Relaxed crystal structures

Sc5Pt2Bi (I4/mcm), relaxed in r2SCAN:
{"group": "I4/mcm", "cell": {"a": 7.35, "c": 12.827}, "sites": [["Sc", "4c", 0, 0, 0], ["Sc", "16l", 0.1539, 0.6539, 0.1374], ["Pt", "8h", 0.3598, 0.8598, 0], ["Bi", "4a", 0, 0, 0.25]]}

Sc5Pt2Sb (I4/mcm), no spin, relaxed in r2SCAN:
{"group": "I4/mcm", "cell": {"a": 7.233, "c": 12.908}, "sites": [["Sc", "4c", 0, 0, 0], ["Sc", "16l", 0.155, 0.655, 0.1413], ["Pt", "8h", 0.3595, 0.8595, 0], ["Sb", "4a", 0, 0, 0.25]]}

Y2Pt5Bi (P-3m1), relaxed in r2SCAN:
{"group": "P-3m1", "cell": {"a": 4.546, "c": 9.109}, "sites": [["Bi", "1a", 0, 0, 0], ["Pt", "1b", 0, 0, 0.5], ["Y", "2d", "1/3", "2/3", 0.2612], ["Pt", "2d", "1/3", "2/3", 0.568], ["Pt", "2d", "1/3", "2/3", 0.8904]]}

Y5Pt2Bi (Amm2), relaxed in r2SCAN:
{"group": "Amm2", "cell": {"a": 4.225, "b": 15.215, "c": 6.979}, "sites": [["Y", "2b", 0.5, 0, 0.565], ["Y", "4e", 0.5, 0.2086, 0.2711], ["Y", "4d", 0, 0.1211, 0.909], ["Pt", "4d", 0, 0.3043, 1.05], ["Bi", "2b", 0.5, 0, 0.1089]]}

Y5Pt3 (Amm2), no spin, relaxed in r2SCAN:
{"group": "Amm2", "cell": {"a": 3.879, "b": 14.634, "c": 7.152}, "sites": [["Y", "2b", 0.5, 0, 0.565], ["Y", "4e", 0.5, 0.2079, 0.3191], ["Y", "4d", 0, 0.11, 0.972], ["Pt", "4d", 0, 0.3236, 1.1067], ["Pt", "2b", 0.5, 0, 0.1524]]}

La2Pt5Bi (P-3m1), relaxed in r2SCAN:
{"group": "P-3m1", "cell": {"a": 4.597, "c": 9.941}, "sites": [["Bi", "1a", 0, 0, 0], ["Pt", "1b", 0, 0, 0.5], ["La", "2d", "1/3", "2/3", 0.2554], ["Pt", "2d", "1/3", "2/3", 0.5376], ["Pt", "2d", "1/3", "2/3", 0.8993]]}

Sc5Ir2Bi (I4/mcm), relaxed in r2SCAN:
{"group": "I4/mcm", "cell": {"a": 7.278, "c": 13.024}, "sites": [["Sc", "4c", 0, 0, 0], ["Sc", "16l", 0.156, 0.656, 0.1317], ["Ir", "8h", 0.3587, 0.8587, 0], ["Bi", "4a", 0, 0, 0.25]]}

Sc5Ni2Bi (I4/mcm), no spin, relaxed in r2SCAN:
{"group": "I4/mcm", "cell": {"a": 7.19, "c": 12.638}, "sites": [["Sc", "4c", 0, 0, 0], ["Sc", "16l", 0.1551, 0.6551, 0.1327], ["Ni", "8h", 0.3679, 0.8679, 0], ["Bi", "4a", 0, 0, 0.25]]}

Sc5Pt2Bi (Cmcm), relaxed in r2SCAN:
{"group": "Cmcm", "cell": {"a": 14.397, "b": 8.089, "c": 5.839}, "sites": [["Sc", "4c", 0, 0.225, 0.25], ["Sc", "8g", 0.1336, 0.8864, 0.25], ["Sc", "8e", 0.3253, 0, 0], ["Pt", "8g", 0.3012, 0.699, 0.25], ["Bi", "4c", 0, 0.6159, 0.25]]}

Sc5Pt2Bi (C2/c), relaxed in r2SCAN:
{"group": "C2/c", "cell": {"a": 14.209, "b": 8.096, "c": 5.972, "beta": 88.46}, "sites": [["Sc", "4e", 0, 0.2324, 0.25], ["Sc", "8f", 0.1262, 0.895, 0.2132], ["Sc", "8f", 0.3171, 0.0444, 0.0042], ["Pt", "8f", 0.3008, 0.7004, 0.2008], ["Bi", "4e", 0, 0.6094, 0.25]]}
